Relaxed surfaces of MgMo5Zn4Al10 (I4/m)

Miller indices refer to the conventional cell with roughly a = 8.4 Å, c = 8.3 Å. A slab's termination, or an adsorbate's site, needn't be the most stable one. Unless it was free, the lattice is the bulk crystal's, which may come from another functional.

A (312) slab (50 Al, 5 Mg, 25 Mo and 20 Zn atoms), relaxed in r2SCAN:
100
Lattice="7.2781 0 0 2.1483 18.134 0 0 0 23.6368" pbc="T T F"
Mg 4.88 1.348 6.88
Zn 0.911 4.977 7.173
Zn 4.252 8.587 7.177
Zn 7.581 12.179 7.176
Zn 3.66 15.788 7.178
Al 2.187 0.475 7.321
Al 0.327 2.255 7.342
Al 5.544 4.155 7.331
Al 3.648 5.899 7.35
Al 6.979 9.509 7.343
Al 8.293 14.968 7.346
Al 6.388 16.699 7.326
Mo 2.914 3.246 7.429
Mo 6.276 6.833 7.426
Al 1.621 7.756 7.351
Al 4.939 11.366 7.365
Al 3.047 13.105 7.355
Mo 9.063 17.662 7.433
Mo 2.34 10.449 7.486
Mo 5.691 14.063 7.466
Al 3.264 1.575 9.502
Mo 5.911 2.474 9.533
Al 1.301 3.38 9.544
Al 6.604 5.189 9.548
Mo 8.629 13.317 9.52
Al 4.049 14.248 9.55
Al 2.056 16.078 9.539
Mo 4.716 16.963 9.539
Al 7.376 17.891 9.51
Zn 0.596 0.648 9.566
Zn 3.952 4.284 9.583
Mo 2.004 6.081 9.569
Al 4.63 7.009 9.567
Mg 7.282 7.913 9.642
Al 2.679 8.834 9.588
Mo 5.283 9.743 9.575
Al 7.971 10.644 9.577
Zn 3.339 11.541 9.628
Al 5.995 12.44 9.571
Zn 6.69 15.158 9.599
Al 6.201 0.804 11.781
Mo 1.567 1.696 11.751
Al 4.251 2.616 11.768
Zn 6.893 3.522 11.801
Al 2.268 4.448 11.787
Mo 4.921 5.343 11.818
Al 7.575 6.237 11.85
Zn 2.95 7.163 11.836
Zn 6.295 10.765 11.846
Al 1.666 11.67 11.838
Mo 4.361 12.568 11.837
Al 6.963 13.492 11.818
Mg 2.357 14.41 11.818
Al 5.028 15.328 11.819
Mo 7.631 16.252 11.8
Al 3.047 17.149 11.798
Zn 5.697 18.055 11.791
Al 5.592 8.069 11.868
Mo 8.276 8.989 11.885
Al 3.642 9.881 11.855
Al 7.164 1.851 14.048
Mg 2.561 2.773 13.995
Zn 5.301 13.662 14.038
Zn 8.652 17.278 14.009
Al 1.872 0.041 14.06
Mo 4.56 0.942 14.062
Al 5.213 3.676 14.07
Mo 0.561 4.605 14.067
Al 3.239 5.496 14.089
Zn 5.891 6.401 14.054
Al 1.264 7.306 14.092
Mo 3.932 8.212 14.104
Al 6.579 9.111 14.134
Zn 1.969 10.037 14.071
Al 4.615 10.928 14.126
Mo 7.276 11.856 14.098
Al 2.657 12.741 14.098
Al 7.942 14.571 14.087
Mo 3.362 15.502 14.117
Al 5.996 16.38 14.066
Mo 0.225 0.236 16.151
Mo 3.567 3.852 16.211
Mo 6.929 7.44 16.208
Mo 2.928 11.157 16.204
Mo 6.301 14.756 16.171
Al 2.864 1.176 16.294
Al 0.944 2.929 16.286
Al 6.194 4.787 16.287
Al 4.299 6.53 16.306
Al 2.238 8.431 16.294
Al 7.656 10.21 16.316
Al 5.603 12.12 16.311
Al 3.698 13.852 16.29
Al 8.945 15.715 16.282
Al 7.053 17.454 16.272
Zn 5.591 2.098 16.46
Zn 1.654 5.708 16.464
Zn 8.331 13.032 16.459
Zn 4.41 16.641 16.461
Mg 4.963 9.337 16.757

A (121) slab (30 Al, 3 Mg, 15 Mo and 12 Zn atoms), relaxed in r2SCAN with the first 25 atoms held:
60
Lattice="7.2781 0 0 0.2083 11.8406 0 0 0 24.9264" pbc="T T F"
Mg 2.357 0.087 10.742
Zn 5.303 2.447 10.738
Zn 3.943 7.19 10.733
Zn 6.897 9.567 10.746
Zn 0.979 4.824 10.751
Al 0.673 2.178 11.608
Al 3.639 4.538 11.603
Al 6.592 6.913 11.588
Al 2.266 9.257 11.603
Al 5.234 11.642 11.612
Mo 6.282 4.227 12.436
Mo 1.998 6.631 12.441
Mo 3.353 1.91 12.49
Mo 4.921 8.989 12.463
Mo 0.567 11.346 12.486
Al 5.996 1.599 13.324
Al 1.684 3.958 13.319
Al 4.609 6.335 13.315
Al 0.299 8.72 13.323
Al 3.251 11.064 13.339
Zn 1.378 1.313 14.175
Zn 4.332 3.69 14.188
Mg 7.278 6.05 14.185
Zn 2.946 8.411 14.181
Zn 5.9 10.787 14.194
Mg 4.996 5.939 7.166
Zn 0.58 8.268 7.45
Zn 6.36 1.169 7.465
Al 1.682 0.864 8.143
Al 4.65 3.272 8.195
Al 0.426 5.616 8.204
Al 3.211 7.992 8.18
Al 6.247 10.412 8.165
Mo 4.336 0.68 9.04
Mo 1.552 10.106 9.039
Mo 7.27 3.048 9.071
Mo 2.954 5.4 9.078
Mo 5.885 7.793 9.092
Al 2.626 2.775 9.806
Al 4.214 9.867 9.778
Al 6.97 0.366 9.907
Al 5.614 5.125 9.866
Al 1.276 7.467 9.912
Al 2.657 5.783 15.015
Al 1.275 10.506 15.007
Al 4.055 0.981 15.108
Al 7.01 3.356 15.132
Al 5.623 8.111 15.13
Mo 6.711 0.727 15.828
Mo 2.353 3.09 15.848
Mo 3.965 10.187 15.846
Mo 5.289 5.461 15.897
Mo 1.006 7.87 15.886
Al 2.014 0.485 16.717
Al 4.914 2.907 16.654
Al 6.577 10.01 16.738
Al 0.658 5.279 16.784
Al 3.587 7.588 16.76
Zn 3.237 4.996 17.458
Zn 1.929 9.753 17.453

A (120) slab (60 Al, 6 Mg, 30 Mo and 24 Zn atoms), relaxed in r2SCAN:
120
Lattice="8.2828 0 0 0 18.9259 0 0 0 24.1027" pbc="T T F"
Mg 4.141 9.473 7.124
Al 1.949 3.79 7.284
Al 6.334 3.79 7.284
Al 1.914 7.533 7.328
Al 6.369 7.533 7.328
Al 1.902 11.403 7.335
Al 6.381 11.403 7.335
Al 1.945 15.131 7.331
Al 6.338 15.131 7.331
Al 1.942 18.92 7.313
Al 6.341 18.92 7.313
Mo 0 1.86 7.423
Zn 4.141 1.917 7.387
Mo 0 5.694 7.436
Zn 4.141 5.705 7.398
Zn 4.141 13.196 7.397
Zn 4.141 17.028 7.415
Mo 0 9.472 7.455
Mo 0 13.263 7.487
Mo 0 17.025 7.475
Mo 4.141 0.028 9.172
Al 2.077 1.884 9.171
Al 6.206 1.884 9.171
Mo 4.141 3.791 9.209
Al 2.079 5.676 9.197
Al 6.203 5.676 9.197
Mo 4.141 7.571 9.211
Al 2.09 9.463 9.166
Al 6.193 9.463 9.166
Mo 4.141 11.351 9.226
Al 2.071 13.255 9.205
Al 6.212 13.255 9.205
Mo 4.141 15.109 9.176
Al 2.061 17.035 9.176
Al 6.222 17.035 9.176
Zn 0 0.005 9.275
Mg 0 3.777 9.283
Zn 0 7.563 9.275
Zn 0 11.354 9.294
Zn 0 15.153 9.287
Al 2.064 0.019 11.106
Al 6.219 0.019 11.106
Zn 4.141 1.881 11.073
Al 2.09 3.771 11.125
Al 6.193 3.771 11.125
Zn 4.141 5.688 11.083
Al 2.074 7.582 11.089
Al 6.209 7.582 11.089
Mo 0 9.437 11.105
Zn 4.141 9.463 11.065
Al 2.085 11.343 11.088
Al 6.198 11.343 11.088
Zn 4.141 13.245 11.075
Mo 0 13.282 11.117
Al 2.065 15.134 11.108
Al 6.218 15.134 11.108
Mo 0 17.039 11.137
Mg 4.141 17.038 11.078
Mo 0 1.854 11.163
Mo 0 5.703 11.167
Mo 4.141 3.76 12.936
Mo 4.141 7.609 12.939
Zn 0 0 13.038
Mo 4.141 0.026 12.998
Al 2.067 1.881 13.014
Al 6.216 1.881 13.014
Zn 0 3.775 13.02
Al 2.052 5.692 12.977
Al 6.231 5.692 12.977
Zn 0 7.582 13.03
Al 2.078 9.444 12.997
Al 6.205 9.444 12.997
Mg 0 11.351 13.025
Mo 4.141 11.35 12.965
Al 2.077 13.254 12.995
Al 6.206 13.254 12.995
Zn 0 15.144 13.028
Mo 4.141 15.106 12.986
Al 2.056 17.046 13.015
Al 6.226 17.046 13.015
Zn 4.141 1.9 14.828
Mg 4.141 5.686 14.82
Zn 4.141 9.458 14.828
Zn 4.141 13.235 14.816
Zn 4.141 17.035 14.808
Al 2.052 0 14.937
Al 6.231 0 14.937
Mo 0 1.892 14.892
Al 2.062 3.787 14.906
Al 6.221 3.787 14.906
Mo 0 5.672 14.893
Al 2.065 7.579 14.932
Al 6.218 7.579 14.932
Mo 0 9.434 14.93
Al 2.081 11.354 14.926
Al 6.202 11.354 14.926
Mo 0 13.28 14.927
Al 2.07 15.134 14.897
Al 6.213 15.134 14.897
Mo 0 17.038 14.877
Mo 4.141 11.364 16.628
Mo 4.141 15.126 16.616
Mo 4.141 18.917 16.648
Zn 0 3.758 16.705
Mo 4.141 3.769 16.667
Zn 0 7.545 16.716
Mo 4.141 7.603 16.68
Zn 0 11.36 16.688
Zn 0 15.193 16.706
Al 2.227 1.93 16.775
Al 6.056 1.93 16.775
Al 2.193 5.673 16.819
Al 6.09 5.673 16.819
Al 2.2 9.469 16.79
Al 6.083 9.469 16.79
Al 2.196 13.258 16.772
Al 6.087 13.258 16.772
Al 2.239 16.986 16.768
Al 6.044 16.986 16.768
Mg 0 18.916 16.978

A (211) slab (30 Al, 3 Mg, 15 Mo and 12 Zn atoms), relaxed in r2SCAN with the first 23 atoms held:
60
Lattice="7.2781 0 0 -0.2083 11.8406 0 0 0 24.7217" pbc="T T F"
Zn 1.975 1.244 10.397
Al 4.622 2.144 10.546
Mo 0 3.025 10.733
Al 2.656 3.907 10.919
Zn 5.303 4.806 11.069
Al 0.673 5.696 11.26
Mo 3.353 6.597 11.457
Al 5.996 7.476 11.593
Zn 1.378 8.359 11.76
Al 4.027 9.24 11.937
Mo 6.712 10.122 12.108
Al 2.044 11.029 12.277
Mg 4.921 0.087 12.454
Al 0.312 0.985 12.631
Mo 2.923 1.892 12.8
Al 5.608 2.774 12.971
Zn 0.979 3.655 13.148
Al 3.639 4.538 13.315
Mo 6.282 5.416 13.452
Al 1.684 6.318 13.649
Zn 4.332 7.208 13.84
Al 6.979 8.107 13.989
Mo 2.357 8.989 14.175
Mo 4.845 8.936 7.489
Al 0.169 9.717 7.567
Zn 2.786 10.705 7.55
Al 5.493 11.462 7.836
Mo 1.022 0.573 8.103
Al 3.615 1.5 8.18
Zn 6.243 2.327 8.166
Al 1.681 3.207 8.516
Mg 2.304 6.021 8.576
Mo 4.336 4.104 8.785
Al 6.87 5.089 8.884
Al 4.98 6.875 9.158
Mo 0.311 7.793 9.437
Al 2.995 8.64 9.421
Zn 5.677 9.544 9.795
Al 1.092 10.424 9.897
Mo 3.726 11.317 10.021
Al 6.626 0.368 10.202
Al 5.003 9.854 14.359
Zn 0.358 10.77 14.492
Al 3.014 11.646 14.651
Mo 5.879 0.721 14.918
Al 1.33 1.562 14.95
Zn 4.041 2.608 15.337
Al 6.745 3.352 15.364
Mo 2.019 4.232 15.476
Al 4.611 5.265 15.689
Al 2.719 6.953 16.053
Mo 5.293 7.9 16.114
Mg 0.061 6 16.359
Al 0.668 8.81 16.396
Zn 3.369 9.626 16.736
Al 6.009 10.455 16.756
Mo 1.38 11.478 16.789
Al 4.089 0.388 17.004
Zn 6.861 1.2 17.255
Al 1.973 2.316 17.293

A (121) slab (60 Al, 6 Mg, 30 Mo and 24 Zn atoms), relaxed in r2SCAN:
120
Lattice="13.7906 0 0 -6.3284 12.4979 0 0 0 24.9264" pbc="T T F"
Mg 9.968 5.182 7.192
Zn 1.442 0.212 7.443
Zn 10.581 1.512 7.447
Zn -4.315 8.907 7.462
Zn 4.745 10.185 7.467
Al -0.593 1.795 8.145
Al 8.368 3.014 8.246
Al 3.49 4.277 8.203
Al 7.807 6.858 8.207
Al 3.127 8.141 8.196
Al 7.359 10.561 8.152
Al 2.588 11.84 8.212
Al 4.065 0.53 8.274
Al -1.193 5.564 8.302
Al -1.736 9.331 8.273
Mo 2.072 2.151 9.037
Mo 1.588 6.011 9.033
Mo 5.294 12.229 9.046
Mo 6.886 0.945 9.092
Mo 11.125 3.447 9.093
Mo 6.394 4.69 9.063
Mo -3.202 7.198 9.082
Mo 5.831 8.43 9.055
Mo 1.083 9.73 9.097
Mo -3.762 10.935 9.081
Al 4.255 6.316 9.742
Al 4.786 2.573 9.759
Al -0.005 3.789 9.767
Al -0.499 7.593 9.778
Al -1.025 11.326 9.794
Al 0.443 0.064 9.913
Al 9.494 1.3 9.915
Al 8.973 5.065 9.87
Al 8.436 8.798 9.926
Al 3.665 10.088 9.919
Zn 2.1 7.928 10.731
Zn 3.087 0.449 10.77
Zn 12.135 1.683 10.764
Zn 7.359 2.925 10.769
Mg 2.591 4.178 10.754
Zn -2.199 5.416 10.778
Zn 6.829 6.678 10.755
Zn -2.716 9.173 10.783
Mg 6.31 10.429 10.782
Zn 1.553 11.685 10.763
Al 0.463 5.805 11.548
Al 5.754 0.81 11.575
Al 0.982 2.051 11.597
Al 10.021 3.296 11.59
Al 5.267 4.552 11.581
Al 9.496 7.027 11.597
Al 4.722 8.252 11.597
Al -0.035 9.559 11.558
Al -4.799 10.809 11.616
Al 4.198 12.071 11.637
Mo 7.865 4.934 12.436
Mo -1.645 7.379 12.419
Mo -2.184 11.197 12.422
Mo 8.395 1.136 12.453
Mo 3.658 2.395 12.49
Mo -1.134 3.664 12.463
Mo 3.128 6.193 12.473
Mo 7.379 8.63 12.505
Mo 2.597 9.913 12.463
Mo 6.84 12.447 12.507
Al 2.027 0.302 13.329
Al 6.257 2.777 13.345
Al 1.502 4.033 13.337
Al 10.541 5.278 13.33
Al 0.997 7.755 13.289
Al -3.797 9.017 13.311
Al 0.472 11.575 13.33
Al 11.06 1.524 13.379
Al 5.769 6.518 13.351
Al 5.23 10.268 13.368
Zn -0.068 1.912 14.148
Mg -1.115 9.397 14.145
Zn 7.911 10.654 14.144
Zn 4.694 0.65 14.171
Mg 8.932 3.151 14.172
Zn 4.164 4.403 14.158
Zn -0.612 5.646 14.163
Zn 8.436 6.879 14.156
Zn 3.641 8.141 14.163
Zn 3.095 11.898 14.196
Al 2.029 6.028 15.011
Al -2.711 7.264 15.013
Al 1.53 9.738 15.008
Al -3.241 11.028 15.001
Al 2.55 2.264 15.056
Al 6.219 8.5 15.132
Al 5.694 12.233 15.149
Al 7.268 1.013 15.184
Al 11.529 3.54 15.159
Al 6.737 4.756 15.168
Mo 0.934 0.131 15.845
Mo 0.398 3.882 15.834
Mo 4.637 6.383 15.834
Mo 8.956 8.892 15.846
Mo 4.112 10.097 15.829
Mo 9.935 1.318 15.893
Mo 5.129 2.638 15.864
Mo 9.451 5.177 15.89
Mo -0.099 7.598 15.88
Mo -0.636 11.397 15.872
Al 12.716 1.765 16.625
Al 3.716 0.47 16.72
Al 8.033 3.051 16.724
Al 3.155 4.314 16.68
Al 7.459 6.798 16.653
Al 2.606 7.986 16.715
Al 6.931 10.496 16.653
Al 2.067 11.685 16.731
Al -1.675 5.533 16.782
Al -2.165 9.266 16.775
Zn 0.942 5.817 17.48
Zn 10.081 7.117 17.484
Zn 0.45 9.641 17.459
Zn -4.28 10.92 17.465
Mg 1.555 2.146 17.735

A (211) slab (60 Al, 6 Mg, 30 Mo and 24 Zn atoms), relaxed in r2SCAN:
120
Lattice="11.8424 0 0 0.2561 14.5539 0 0 0 24.9082" pbc="T T F"
Mo 8.986 2.277 7.466
Zn 10.86 4.173 7.528
Al 9.816 6.598 7.637
Al 9.949 14.237 7.561
Zn 10.962 11.724 7.657
Al 11.504 1.564 7.813
Al 11.77 8.751 7.927
Mo 0.638 6.227 8.135
Mo 0.848 13.552 8.116
Zn 2.372 0.994 8.175
Al 1.591 3.595 8.209
Zn 2.523 8.226 8.175
Al 1.726 10.894 8.169
Mg 6.122 4.851 8.487
Al 3.291 5.511 8.499
Mg 6.236 12.161 8.544
Al 3.443 12.807 8.504
Mo 4.179 2.853 8.796
Mo 4.306 10.112 8.811
Al 5.112 0.323 8.884
Al 5.19 7.533 8.876
Al 6.923 2.186 9.153
Al 6.92 9.383 9.226
Al 8.731 4.143 9.372
Mo 7.887 6.791 9.446
Mo 8.058 14.099 9.448
Zn 9.559 8.773 9.548
Al 8.87 11.532 9.529
Zn 9.569 1.446 9.791
Al 10.699 13.349 9.907
Mo 11.386 3.347 10.032
Al 10.54 5.998 9.992
Mo 11.478 10.587 9.958
Al 0.41 0.679 10.187
Al 0.493 7.892 10.267
Zn 1.349 5.252 10.432
Zn 1.473 12.518 10.423
Al 2.235 2.603 10.588
Al 2.345 9.855 10.557
Mo 3.145 7.203 10.727
Mo 3.3 14.485 10.71
Al 4.039 4.53 10.872
Al 4.16 11.809 10.87
Zn 4.862 1.874 11.121
Al 5.821 6.461 11.228
Zn 4.974 9.133 11.151
Al 5.96 13.749 11.217
Mo 6.809 11.11 11.345
Mo 6.655 3.852 11.399
Al 7.474 1.168 11.602
Al 7.617 8.416 11.608
Zn 8.454 5.758 11.793
Zn 8.578 13.051 11.806
Al 9.276 3.135 11.88
Al 9.419 10.356 11.881
Mo 10.131 0.388 12.113
Mo 10.242 7.681 12.101
Al 11.127 5.03 12.328
Al 11.231 12.313 12.263
Mg 0.128 2.355 12.454
Mg 0.256 9.632 12.454
Al 1.123 6.95 12.646
Al 1.228 14.233 12.581
Mo 1.968 4.321 12.795
Mo 2.112 11.582 12.807
Al 2.823 1.574 13.028
Al 2.936 8.907 13.028
Zn 3.777 6.212 13.102
Zn 3.9 13.505 13.115
Al 4.624 3.542 13.306
Al 4.737 10.847 13.3
Mo 5.443 0.858 13.509
Mo 5.546 8.153 13.563
Al 6.395 5.515 13.691
Al 6.534 12.803 13.68
Zn 7.237 2.835 13.787
Zn 7.381 10.13 13.757
Al 8.06 0.18 14.036
Al 8.194 7.455 14.038
Mo 9.055 4.778 14.198
Mo 9.209 12.06 14.181
Al 9.863 2.107 14.32
Al 10.01 9.408 14.351
Zn 10.881 6.745 14.485
Zn 11.006 14.012 14.476
Al 11.861 11.371 14.641
Al 11.689 4.03 14.721
Mo 0.712 1.362 14.876
Al 1.815 13.265 14.916
Al 1.656 5.914 15.001
Mo 0.877 8.677 14.951
Zn 2.53 3.263 15.117
Al 3.485 7.731 15.379
Zn 2.796 10.49 15.36
Al 3.367 0.566 15.536
Mo 4.297 5.164 15.46
Mo 4.468 12.472 15.462
Al 5.435 9.88 15.683
Al 5.176 2.523 15.755
Al 6.987 4.386 16.024
Al 7.165 11.73 16.032
Mo 7.92 1.856 16.112
Mo 8.049 9.151 16.097
Al 8.912 6.456 16.404
Mg 6.119 7.103 16.364
Al 9.064 13.752 16.409
Mg 6.233 14.413 16.421
Al 10.508 1.114 16.699
Zn 9.727 3.715 16.734
Al 10.629 8.369 16.74
Zn 9.832 11.038 16.733
Mo 11.507 5.711 16.792
Mo 11.716 13.036 16.773
Al 0.585 10.512 16.982
Al 0.594 3.145 17.095
Al 2.405 5.026 17.347
Zn 1.393 7.54 17.251
Al 2.538 12.666 17.272
Zn 1.238 0.536 17.38
Mo 3.113 2.433 17.442
